Relaxed structures: amorphous SiO2/HfO2 with an oxide layer of 75% Ge and 25% W

Each slab has the added oxide between SiO2 below and HfO2 above. Learned potentials melted, quenched and relaxed it. DFT then relaxed only its middle, for up to 12 steps.

A slab (Ge6Hf24O114Si24W2), relaxed in r2SCAN:
170
Lattice="10.5 0 0 0 10.5 0 0 0 30" pbc="T T F"
O 0.84 8.941 5.442
O 9.098 7.178 5.684
O 3.725 9.862 5.705
O 5.346 7.885 5.761
O 8.989 4.465 5.947
O 6.382 10.398 5.896
O 1.665 0.791 6.009
O 8.192 1.866 6.102
O 4.191 5.452 6.138
Si 2.143 9.735 6.146
O 2.261 3.598 6.173
O 6.791 5.821 6.162
Si 9.937 8.491 6.221
Si 5.168 9.394 6.329
O 8.937 9.77 6.311
Si 8.383 5.905 6.431
Si 7.77 0.373 6.61
Si 5.375 6.476 6.56
Si 1.586 2.216 6.771
Si 9.028 3.075 6.798
O 0.037 2.566 6.977
Si 2.922 4.879 6.965
O 1.899 6.135 7.204
O 2.336 8.826 7.507
O 10.449 7.977 7.676
Si 1.474 7.513 7.984
O 5.347 9.317 7.957
O 8.534 5.994 8.056
O 7.542 0.557 8.205
O 2.355 1.893 8.158
O 5.153 6.781 8.157
O 8.458 3.424 8.296
O 3.437 4.273 8.396
Si 5.214 8.133 9.072
Si 2.932 2.97 9.211
Si 8.52 4.809 9.167
O 1.593 7.165 9.551
Si 7.539 0.52 9.812
O 7.019 4.988 9.817
O 3.915 8.49 9.925
O 4.098 2.27 10.09
O 1.778 3.507 10.227
O 6.33 7.625 10.22
O 9.021 0.089 10.268
O 7.183 2.002 10.449
O 9.574 4.892 10.384
O 6.501 9.972 10.488
O 0.856 9.416 10.629
Si 1.138 7.774 11.008
O 0.507 1.506 11.124
O 9.983 7.441 11.149
Si 10.374 0.037 11.153
O 3.462 0.079 11.443
O 4.645 5.594 11.387
W 6.338 5.61 11.409
Si 3.656 8.985 11.447
Si 3.947 1.591 11.566
Si 1.36 2.765 11.612
Si 10.112 5.873 11.58
Si 6.471 8.665 11.625
O 1.195 6.014 11.944
Si 6.786 2.367 11.974
O 2.402 8.16 12.026
O 2.756 2.356 12.343
O 6.791 3.992 12.265
O 4.989 8.689 12.303
O 5.324 1.805 12.377
O 6.923 7.025 12.378
O 0.615 3.617 12.746
O 7.411 9.46 12.716
O 9.886 10.34 12.727
O 9.156 5.65 12.898
O 7.851 1.612 12.955
Si 8.377 0.108 13.171
Hf 1.601 4.86 13.989
Si 9.45 6.465 14.274
O 8.799 7.941 14.34
O 0.546 6.492 14.485
O 3.428 0.485 14.72
O 3.194 3.653 14.686
O 8.396 0.044 14.901
O 8.55 2.862 15.259
O 8.714 5.665 15.529
O 3.118 5.982 15.467
O 0.602 4.13 15.587
Ge 8.824 8.935 15.723
O 5.133 8.488 15.92
Ge 7.984 1.45 16.009
Ge 9.433 4.148 15.968
Ge 3.919 4.287 16.071
Ge 3.708 7.492 16.095
W 2.735 0.127 16.218
O 2.404 8.735 16.21
O 6.33 1.512 16.272
O 1.378 1.292 16.39
O 10.387 9.145 16.373
O 5.401 5.08 16.531
O 7.733 8.789 17.013
O 4.076 0.389 17.468
O 8.883 1.185 17.461
O 3.874 3.186 17.538
O 9.302 4.097 17.744
O 4.17 7.178 17.777
Hf 5.897 8.529 17.794
O 1.722 6.716 18.108
Hf 0.635 8.509 18.071
Hf 5.619 1.738 18.173
O 1.82 10.233 18.219
O 6.652 3.539 18.262
Ge 5.783 5.099 18.295
O 6.679 6.645 18.26
Hf 0.454 1.329 18.395
O 1.267 3.312 18.4
O 9.743 7.035 18.419
O 6.375 10.413 18.52
Hf 0.414 5.191 18.604
O 9.996 9.875 19.05
O 4.353 5.076 19.372
Hf 8.182 0.046 19.52
Hf 2.971 3.317 19.498
Hf 8.307 3.424 19.618
Hf 3.155 6.938 19.562
O 4.429 8.73 19.621
O 4.26 1.692 19.718
O 9.549 1.853 19.733
Hf 8.217 6.765 19.657
Hf 3.245 10.358 19.668
O 7.025 1.768 20.03
O 1.865 8.538 20.047
O 7.444 8.609 20.018
O 1.787 1.521 20.053
O 7.026 5.117 20.106
O 9.586 5.073 20.064
O 1.906 5.151 20.089
O 2.996 3.382 21.731
O 8.245 3.393 21.723
O 2.998 6.888 21.73
O 8.248 6.879 21.722
O 2.994 10.384 21.73
O 8.242 10.381 21.722
O 0.47 3.387 21.917
O 5.718 3.387 21.917
O 0.473 6.887 21.922
O 5.721 6.885 21.915
O 0.468 10.386 21.916
O 5.717 10.387 21.918
Hf 1.587 1.636 22.213
Hf 6.834 1.636 22.206
Hf 1.59 5.136 22.213
Hf 6.841 5.136 22.208
Hf 1.589 8.637 22.215
Hf 6.837 8.636 22.205
Hf 4.256 3.384 23.313
Hf 9.503 3.385 23.306
Hf 4.258 6.884 23.311
Hf 9.502 6.883 23.309
Hf 4.252 10.384 23.314
Hf 9.501 10.384 23.306
O 0.151 1.635 23.735
O 2.961 1.635 23.685
O 5.404 1.636 23.738
O 8.211 1.637 23.671
O 0.155 5.134 23.737
O 2.967 5.137 23.683
O 5.408 5.135 23.735
O 8.214 5.138 23.684
O 0.153 8.637 23.738
O 2.964 8.637 23.686
O 5.406 8.634 23.734
O 8.212 8.633 23.674

A slab (Ge6Hf24O114Si24W2), relaxed in r2SCAN:
170
Lattice="10.5 0 0 0 10.5 0 0 0 30" pbc="T T F"
O 9.739 0.756 5.412
O 1.187 9.284 5.542
O 9.006 8.667 5.74
O 8.738 3.546 5.839
O 8.251 6.157 5.824
Si 10.173 9.781 5.998
O 3.973 8.956 6.141
O 2.245 6.961 6.199
O 6.047 0.08 6.257
Si 9.345 2.083 6.323
O 5.645 2.652 6.349
O 3.972 4.904 6.348
O 6.487 8.022 6.41
Si 2.411 8.58 6.414
Si 8.047 7.609 6.537
Si 8.325 4.835 6.761
Si 5.438 9.182 6.817
O 3.032 2.526 6.867
O 0.265 2.458 6.989
Si 4.377 3.445 6.98
Si 6.451 1.424 7.061
Si 2.793 5.747 7.127
O 8.058 1.578 7.183
Si 1.647 2.975 7.621
O 1.712 4.614 7.599
O 6.914 4.845 7.608
O 10.213 9.863 7.62
O 9.506 5.06 7.873
O 2.159 9.079 7.95
O 8.411 7.379 8.146
O 3.34 6.514 8.44
O 4.755 3.789 8.541
O 0.404 7.352 8.543
O 5.422 9.258 8.46
O 5.941 1.275 8.594
Si 0.667 8.96 8.563
Si 9.608 6.411 8.772
Si 6.05 4.673 8.989
O 1.731 2.239 9.051
Si 5.509 10.479 9.514
O 5.568 6.008 9.668
Si 4.067 6.556 9.891
O 7.122 4.014 10.031
O 0.549 9.471 10.099
O 4.199 0.327 10.425
O 0.207 4.012 10.414
O 9.551 6.293 10.357
Si 1.123 2.665 10.513
O 4.454 7.956 10.587
O 6.484 9.726 10.589
O 3.259 5.654 10.993
O 10.492 1.655 11.116
O 5.138 2.862 11.361
Si 10.134 5.185 11.377
O 1.79 7.63 11.41
Si 5.733 8.548 11.443
O 2.394 2.844 11.49
Ge 6.716 3.522 11.646
Si 1.117 9.065 11.568
O 6.799 7.431 11.912
O 2.264 10.082 12.029
Si 3.827 10.448 11.995
O 8.612 10.456 11.959
Si 9.233 1.456 12.106
O 8.018 2.488 12.141
Si 2.273 6.281 12.143
Si 3.802 2.723 12.283
O 8.814 5.021 12.299
O 0.877 5.477 12.357
O 4.872 9.344 12.586
Ge 7.525 6.126 12.829
O 0.023 8.979 12.78
O 3.92 1.256 12.932
O 6.345 4.783 12.86
Si 9.356 9.952 13.325
O 3.834 3.842 13.442
O 9.9 1.101 13.624
O 2.95 6.437 13.585
O 8.069 6.797 14.274
O 8.577 9.791 14.687
Ge 4.954 4.1 14.759
O 5.989 2.725 15.055
Hf 2.366 6.164 15.448
O 1.081 7.584 15.486
O 0.905 4.83 15.713
O 6.091 5.191 15.685
O 9.282 2.901 15.759
O 6.081 8.326 15.766
Hf 9.372 0.824 15.869
O 3.723 4.499 15.983
Hf 7.502 6.874 16.164
O 0.309 10.049 16.224
Hf 7.259 3.246 16.475
Ge 10.063 4.3 16.604
O 8.443 5.052 16.628
O 3.875 7.078 16.587
Ge 0.136 8.38 16.7
O 8.931 7.986 16.753
O 7.63 1.242 16.923
O 4.609 10.28 16.933
W 5.025 8.562 17.215
Hf 4.784 5.349 17.592
O 10.021 1.309 17.866
O 6.127 6.897 17.934
O 6.234 3.878 18.128
O 2.213 0.292 18.232
O 0.673 7.804 18.229
O 10.307 4.079 18.283
O 6.349 9.332 18.541
O 3.21 5.019 18.618
O 3.741 8.633 18.67
Hf 4.321 0.395 18.973
Hf 7.906 0.468 18.971
W 0.721 0.577 19.097
O 9.707 9.803 19.078
O 6.07 1.401 19.405
O 3.554 2.134 19.383
O 8.424 2.158 19.893
O 0.883 2.087 20.063
Hf 2.949 3.793 20.137
O 8.56 7.339 20.101
Hf 10.464 8.103 20.079
Hf 6.559 3.275 20.178
Hf 9.911 3.639 20.162
Hf 6.775 8.115 20.256
O 1.831 7.403 20.465
Ge 3.432 8.12 20.459
O 8.127 4.538 20.627
O 4.92 7.203 20.566
O 1.087 9.938 20.585
O 4.854 4.306 20.663
O 1.13 4.598 20.709
O 4.398 9.848 20.676
O 7.749 9.899 20.656
O 2.984 3.377 22.312
O 6.472 3.375 22.316
O 9.959 3.377 22.31
O 2.994 8.629 22.305
O 6.484 8.626 22.311
O 9.974 8.627 22.308
O 2.979 0.656 22.499
O 6.478 0.656 22.508
O 9.975 0.655 22.501
O 2.982 5.904 22.509
O 6.478 5.905 22.514
O 9.976 5.902 22.508
Hf 1.227 4.796 22.793
Hf 4.73 4.791 22.802
Hf 8.224 4.79 22.799
Hf 1.228 10.046 22.785
Hf 4.73 10.041 22.789
Hf 8.226 10.041 22.792
Hf 2.976 2.127 23.894
Hf 6.474 2.128 23.901
Hf 9.971 2.128 23.893
Hf 2.985 7.382 23.893
Hf 6.482 7.382 23.9
Hf 9.98 7.38 23.894
O 1.225 0.987 24.311
O 4.721 0.981 24.317
O 8.227 0.982 24.319
O 1.218 3.426 24.26
O 4.724 3.424 24.278
O 8.217 3.425 24.277
O 1.231 6.24 24.317
O 4.729 6.236 24.325
O 8.233 6.234 24.323
O 1.235 8.68 24.257
O 4.735 8.678 24.269
O 8.231 8.677 24.271

A slab (Ge6Hf24O114Si24W2), relaxed in r2SCAN:
170
Lattice="10.5 0 0 0 10.5 0 0 0 29" pbc="T T F"
O 8.508 2.124 5.043
O 0.157 7.94 5.01
O 2.84 7.321 5.093
O 8 7.351 5.054
O 0.565 1.267 5.197
O 2.162 9.77 5.207
O 5.884 2.443 5.282
O 5.411 6.386 5.258
O 3.276 1.653 5.414
O 7.429 4.682 5.411
O 9.048 9.944 5.409
Si 1.643 8.293 5.59
Si 9.534 1 5.676
Si 7.337 3.072 5.716
Si 6.974 6.236 5.729
Si 9.2 8.319 5.66
Si 1.981 0.748 5.823
Si 3.934 6.487 5.952
Si 4.66 1.943 6.232
O 3.195 5.057 6.177
O 4.979 0.571 7.048
O 1.437 8.235 7.187
O 9.583 1.3 7.279
O 7.467 2.858 7.324
O 4.41 3.12 7.321
O 7.012 6.582 7.331
O 9.196 7.953 7.263
O 4.149 7.168 7.394
O 1.915 0.639 7.468
Si 3.121 4.091 7.465
O 1.792 3.168 7.597
O 7.395 0.229 7.894
Si 8.22 1.629 8.082
Si 5.835 0.018 8.301
Si 8.152 7.243 8.291
O 5.494 8.976 8.521
Si 1.863 1.843 8.56
O 3.148 4.992 8.798
Si 4.383 7.867 8.801
Si 1.503 8.343 8.763
O 8.853 5.96 9.046
O 1.087 6.883 9.311
O 3.028 8.637 9.262
O 3.179 2.012 9.505
O 7.713 8.214 9.484
O 0.5 9.376 9.508
O 0.65 1.747 9.618
O 8.454 1.978 9.595
O 5.708 0.671 9.822
O 4.769 6.697 9.885
Si 3.733 5.477 10.221
Si 9.043 5.513 10.597
O 4.196 4.098 10.919
O 8.186 4.205 10.937
Si 1.137 6.544 10.895
Si 3.388 2.684 10.985
O 0.095 5.313 11.046
Si 8.362 2.617 11.059
Si 7.974 8.164 11.085
Si 0.173 9.336 11.114
O 2.623 6.06 11.248
Si 0.667 1.726 11.253
Si 5.763 1.084 11.396
O 9.068 9.336 11.388
O 8.557 6.735 11.519
O 7.056 1.983 11.741
O 1.927 2.655 11.705
O 0.788 7.932 11.691
O 0.819 0.178 11.752
O 4.38 1.762 11.812
O 9.755 2.281 11.808
O 6.611 8.265 11.9
O 5.763 10.453 12.565
W 6.071 8.982 13.603
O 4.818 7.652 13.796
O 7.78 8.811 14.231
O 2.212 7.025 14.692
O 4.83 5.23 14.953
Ge 3.927 6.718 15.09
O 5.492 9.813 15.106
O 10.16 5.617 15.266
O 1.337 3.402 15.69
Ge 0.719 7.024 15.658
O 10.225 8.479 15.656
Ge 8.58 9.162 15.882
O 6.456 3.062 16.114
O 8.48 0.365 16.197
O 9.174 3.228 16.356
Ge 5.629 4.566 16.462
W 10.481 4.356 16.633
O 4.259 7.525 16.61
Ge 2.043 2.342 16.939
O 7.405 8.391 16.891
O 3.723 2.065 16.982
O 6.879 5.632 17.128
O 1.164 6.197 17.141
Hf 5.386 9.266 17.081
O 0.926 1.024 17.27
Hf 7.623 1.895 17.273
O 4.255 4.875 17.514
O 6.145 0.478 17.768
O 1.321 3.551 18.116
O 3.803 9.93 18.175
O 9.777 4.917 18.256
O 9.329 2.044 18.744
O 6.188 2.743 18.681
Hf 4.065 6.553 18.65
Hf 7.446 6.633 18.733
O 5.809 8.071 18.703
Hf 4.49 1.434 18.769
O 9.393 7.511 18.809
O 2.328 7.845 18.782
Ge 0.528 1.276 19.02
Hf 0.773 6.449 19.236
O 2.402 1.583 19.358
O 2.695 5.462 19.597
O 5.615 5.772 19.659
O 0.509 10.154 19.729
O 7.909 5.05 19.932
Hf 2.757 9.341 20.002
O 7.801 10.176 19.985
Hf 9.351 3.67 20.145
Hf 2.212 3.615 20.183
Hf 9.353 8.954 20.248
Hf 6.135 3.93 20.278
O 4.529 0.111 20.411
Hf 6.075 9.279 20.358
O 4.222 2.974 20.46
O 0.501 4.884 20.506
O 0.509 2.357 20.642
O 7.586 7.741 20.709
O 4.131 7.979 20.652
O 7.682 2.68 20.828
O 0.6 7.773 20.759
O 2.403 3.729 22.358
O 5.9 3.736 22.356
O 9.402 3.73 22.354
O 2.404 8.977 22.357
O 5.901 8.985 22.354
O 9.399 8.981 22.355
O 5.901 1.208 22.548
O 9.402 6.453 22.545
O 2.401 1.2 22.55
O 9.402 1.203 22.55
O 2.401 6.45 22.552
O 5.901 6.458 22.555
Hf 0.652 2.317 22.84
Hf 4.15 2.321 22.839
Hf 7.652 2.321 22.837
Hf 0.652 7.566 22.837
Hf 4.15 7.569 22.841
Hf 7.652 7.572 22.838
Hf 2.401 4.981 23.943
Hf 5.901 4.984 23.943
Hf 9.401 4.983 23.937
Hf 2.401 10.231 23.942
Hf 5.901 10.235 23.938
Hf 9.4 10.232 23.94
O 0.651 3.687 24.311
O 4.152 3.688 24.314
O 7.652 3.689 24.311
O 0.649 8.937 24.308
O 4.152 8.938 24.315
O 7.651 8.939 24.313
O 0.651 0.878 24.369
O 4.15 0.88 24.366
O 7.65 0.882 24.363
O 0.648 6.129 24.366
O 4.149 6.13 24.37
O 7.654 6.131 24.365

A slab (Ge6Hf24O114Si24W2), relaxed in r2SCAN:
170
Lattice="10.5 0 0 0 10.5 0 0 0 30" pbc="T T F"
O 2.934 7.616 5.308
O 2.021 5.082 5.461
O 2.283 10.496 5.676
O 10.009 3.853 5.827
O 4.697 5.555 5.866
Si 3.159 6.142 5.992
O 1.854 2.555 6.081
O 7.084 4.106 6.082
Si 2.674 8.983 6.189
Si 1.091 3.98 6.26
O 6.705 0.15 6.44
O 4.266 1.364 6.647
O 9.384 10.019 6.636
Si 2.622 1.268 6.66
Si 8.585 3.684 6.673
Si 6.032 5.204 6.756
O 4.204 9.258 6.767
Si 5.177 0.056 7.046
O 8.49 2.088 7.017
O 6.965 6.523 7.009
O 1.292 8.655 7.021
Si 8.154 0.487 7.167
O 9.471 7.399 7.239
Si 10.236 8.835 7.432
O 2.877 6.383 7.579
O 1.141 4.42 7.826
O 8.774 4.814 7.853
Si 8.352 6.4 7.872
O 2.164 1.002 8.219
O 5.543 4.683 8.229
Si 2.068 5.465 8.642
O 5.476 10.496 8.609
O 8.065 0.122 8.745
O 10.387 1.357 9.021
O 10.206 9.215 9.013
O 6.834 2.433 9.259
Si 5.613 3.549 9.423
O 0.984 6.416 9.385
O 8.015 6.835 9.377
Si 9.484 0.12 9.537
Si 1.403 1.299 9.599
Si 5.84 1.15 9.691
O 4.563 2.256 9.698
O 2.989 4.719 9.73
O 1.633 2.624 10.5
O 1.604 10.483 10.543
O 5.681 4.292 10.86
Si 8.199 7.288 10.897
Si 2.268 4.01 11.029
Si 0.734 6.57 10.974
O 7.86 8.87 11.05
O 6.248 0.441 11.099
O 9.353 0.568 11.076
O 9.701 6.892 11.358
O 1.655 7.83 11.412
O 1.204 5.12 11.596
O 7.068 6.606 11.803
Si 1.581 9.407 11.759
Si 7.025 9.863 12.046
O 3.389 3.741 12.139
Si 4.976 3.999 12.291
Si 9.627 0.278 12.643
O 0.215 9.573 12.634
O 2.912 9.743 12.592
O 5.998 9.077 13.019
O 5.627 2.729 13.07
O 8.117 10.439 13.129
O 5.201 5.294 13.233
Ge 6.719 6.108 13.409
O 10.249 1.415 13.603
O 8.162 5.349 13.939
Si 3.321 10.022 14.108
O 4.418 0.696 14.166
Si 5.075 2.127 14.47
Ge 5.746 8.711 14.728
O 8.62 2.944 14.766
O 4.008 8.732 14.811
O 6.408 7.099 14.854
O 1.968 10.393 14.897
O 3.971 3.128 15.102
O 1.303 2.966 15.159
W 10.19 2.219 15.35
O 6.269 1.916 15.578
Hf 8.517 4.792 15.759
O 10.081 6.195 15.923
O 6.511 9.663 15.972
O 6.292 4.518 16.169
O 10.328 0.609 16.325
O 1.894 5.409 16.504
Hf 2.776 3.467 16.588
Ge 1.491 10.339 16.558
O 9.871 3.51 16.708
Ge 6.099 2.904 17.005
O 1.897 8.626 17.044
W 0.79 6.708 17.142
O 2.232 1.25 17.326
Ge 5.762 5.978 17.295
O 4.897 7.543 17.294
O 4.178 4.916 17.431
O 7.78 5.753 17.494
O 4.538 2.38 17.588
O 10.025 8.091 17.573
Ge 6.096 9.619 17.678
O 4.419 10.15 17.968
O 7.355 3.069 18.265
O 7.045 8.296 18.394
O 7.002 0.428 18.517
O 0.084 5.747 18.604
O 2.359 3.365 18.775
O 2.316 6.703 18.768
Hf 3.43 8.476 18.847
Hf 3.502 1.346 19.065
Hf 8.908 8.589 19.066
O 9.617 0.016 19.191
O 9.728 3.072 19.215
Hf 8.637 4.866 19.153
O 5.698 5.856 19.165
Hf 3.845 4.871 19.408
O 2.257 10.041 19.365
Hf 8.304 1.584 19.486
O 8.408 6.738 19.867
O 4.778 3.241 19.999
O 5.146 8.825 20.009
O 0.132 8.361 20.34
Hf 0.86 3.288 20.397
Hf 6.46 7.295 20.431
Hf 1.071 6.61 20.492
Hf 0.633 10.338 20.635
O 2.002 1.575 20.718
O 4.472 0.863 20.835
O 2.327 4.871 20.77
O 7.621 4.23 20.878
O 2.896 7.833 20.851
O 7.63 8.961 20.943
O 10.204 4.94 20.992
O 9.906 1.51 21.13
O 7.105 1.578 21.335
Hf 5.859 3.504 21.623
O 4.898 5.357 21.632
Hf 5.846 10.066 21.592
O 7.37 6.603 22.169
O 5.375 8.119 22.347
O 1.847 9.927 22.346
O 1.483 3.283 22.471
O 1.702 6.543 22.485
O 9.858 9.902 22.469
Hf 3.059 1.291 22.608
Hf 8.698 4.971 22.725
O 9.744 6.761 22.723
Hf 8.665 1.148 22.76
O 4.107 3.109 22.76
Hf 3.002 4.904 22.785
Hf 3.29 8.328 22.794
O 9.353 3.067 22.964
O 4.286 10.252 23.032
Hf 8.361 8.27 23.131
O 7.358 10.064 23.128
O 6.789 4.483 23.505
Hf 5.915 6.347 23.584
O 3.92 6.494 23.846
Hf 0.666 10 24.058
Hf 0.49 3.116 24.165
Hf 0.605 6.654 24.184
O 1.878 1.332 24.27
O 1.959 8.379 24.424
O 9.874 1.151 24.452
O 1.871 4.758 24.494
O 9.894 4.941 24.505
O 7.191 7.474 24.535
O 9.932 8.411 24.609

A slab (Ge6Hf24O114Si24W2), relaxed in r2SCAN:
170
Lattice="10.5 0 0 0 10.5 0 0 0 30" pbc="T T F"
O 0.076 7.246 5.271
O 2.615 6.814 5.447
O 7.717 6.801 5.8
O 5.443 2.107 5.938
O 3.907 4.44 5.852
O 1.752 9.341 5.913
O 6.523 4.466 5.989
Si 1.427 7.761 6.023
O 3.986 0.092 6.097
O 5.176 6.732 6.089
Si 9.23 7.217 6.2
Si 3.738 6.014 6.28
O 6.92 10.473 6.283
Si 5.208 3.607 6.415
O 9.103 8.836 6.386
Si 5.449 0.635 6.617
Si 6.545 5.991 6.556
Si 2.524 10.424 6.845
O 1.488 1.186 7.071
Si 8.323 10.082 7.054
O 9.539 5.99 7.244
O 9.348 0.839 7.256
O 10.342 3.313 7.285
O 1.266 7.563 7.639
Si 0.108 1.765 7.765
O 3.376 6.123 7.865
O 5.057 3.62 8.031
Si 10.142 4.735 8.065
O 5.37 0.556 8.236
O 6.45 5.825 8.207
O 2.964 9.984 8.363
O 7.96 9.428 8.48
Si 2.001 6.512 8.636
O 1.083 5.178 8.676
Si 5.653 4.68 9.094
Si 4.172 0.146 9.242
O 0.215 1.657 9.369
O 9.242 4.589 9.404
O 6.685 3.71 9.947
O 9.203 7.898 10.036
Si 7.983 8.951 9.996
O 3.889 1.5 10.06
O 2.293 7.074 10.159
O 4.711 5.316 10.266
O 4.547 9.555 10.332
O 1.319 8.119 10.454
O 6.688 8.245 10.69
O 8.225 10.286 10.839
Si 0.441 2.029 10.931
Si 9.744 4.661 10.954
O 0.459 3.623 11.119
Si 10.371 7.622 11.106
O 1.783 1.378 11.505
Si 3.282 1.934 11.487
O 3.321 3.529 11.514
Si 7.079 3.484 11.504
O 10.358 6.066 11.451
Si 5.428 8.895 11.486
O 8.444 4.287 11.836
Si 4.43 4.661 11.754
O 9.798 1.493 11.888
O 7.255 1.93 11.972
Si 8.395 0.775 12.079
O 5.829 4.067 12.349
O 4.453 7.921 12.277
O 10.114 8.57 12.37
O 5.949 9.971 12.616
O 4.005 1.423 12.828
O 3.853 5.575 12.921
O 8.553 10.432 13.47
Si 3.985 7.051 13.555
O 7.869 7.876 13.586
Si 9.139 8.912 13.63
Ge 5.06 0.444 13.749
O 2.542 7.407 14.158
O 6.183 1.5 14.612
O 5.202 7.127 14.655
O 0.03 5.414 14.829
O 8.471 3.363 14.918
Ge 6.912 7.246 14.921
O 10.091 8.679 14.908
O 4.165 10.006 14.921
O 7.488 5.663 15.337
Hf 0.903 7.161 15.277
W 7.24 2.434 15.788
Ge 9.115 5.111 15.812
O 7.232 8.391 16.234
Ge 3.611 0.031 16.514
O 3.754 1.75 16.508
O 9.605 6.759 16.734
O 8.012 1.272 16.772
O 6.12 3.392 16.883
O 1.852 7.311 16.932
O 2.001 10.059 17.095
Ge 0.292 0.67 17.152
Ge 8.694 8.174 17.182
O 9.177 4.127 17.257
O 9.69 9.608 17.523
O 4.42 9.533 17.74
Hf 4.379 3.067 17.834
O 2.699 4.219 17.76
Hf 2.513 8.388 18.415
O 8.273 8.104 18.885
O 0.28 0.729 19.076
O 4.521 1.498 19.102
O 3.289 6.521 19.091
O 0.83 3.389 19.237
Hf 9.417 4.558 19.182
O 7.737 5.533 19.266
O 0.673 5.801 19.299
O 7.456 0.198 19.515
W 2.255 4.638 19.503
O 0.879 8.568 19.573
Hf 5.405 9.973 19.595
O 4.144 4.061 19.679
Hf 9.38 9.739 19.664
O 3.666 8.91 20.161
O 9.03 2.955 20.293
O 6.033 8.198 20.267
Hf 7.61 6.913 20.634
Hf 0.716 1.866 20.735
Hf 4.279 7.07 20.801
Hf 7.542 1.772 20.87
Hf 0.427 7.101 20.892
Hf 4.198 2.343 20.966
O 6.069 3.014 21.009
O 2.308 3.424 21.035
O 9.281 8.302 21.116
O 2.366 0.885 21.247
O 9.43 5.736 21.232
O 5.611 0.519 21.312
O 9.467 0.604 21.306
O 5.864 5.942 21.333
O 2.352 6.014 21.267
O 0.615 7.033 22.935
O 4.098 7.034 22.936
O 7.609 7.028 22.933
O 0.612 1.786 22.954
O 4.103 1.786 22.954
O 7.609 1.781 22.952
O 0.611 4.504 23.147
O 4.111 4.505 23.147
O 7.61 4.499 23.138
O 0.613 9.758 23.137
O 4.109 9.758 23.137
O 7.611 9.754 23.131
Hf 2.361 0.377 23.435
Hf 5.861 0.371 23.429
Hf 9.362 0.371 23.43
Hf 2.36 5.621 23.426
Hf 5.861 5.616 23.421
Hf 9.361 5.615 23.421
Hf 0.61 3.034 24.541
Hf 4.11 3.035 24.541
Hf 7.61 3.032 24.538
Hf 0.612 8.281 24.522
Hf 4.109 8.283 24.523
Hf 7.611 8.28 24.517
O 2.36 1.739 24.917
O 5.861 1.736 24.907
O 9.36 1.734 24.91
O 2.359 6.989 24.9
O 5.859 6.987 24.887
O 9.362 6.984 24.889
O 5.863 9.427 24.949
O 9.359 9.424 24.947
O 2.36 4.184 24.96
O 5.864 4.181 24.96
O 9.357 4.179 24.959
O 2.361 9.431 24.954
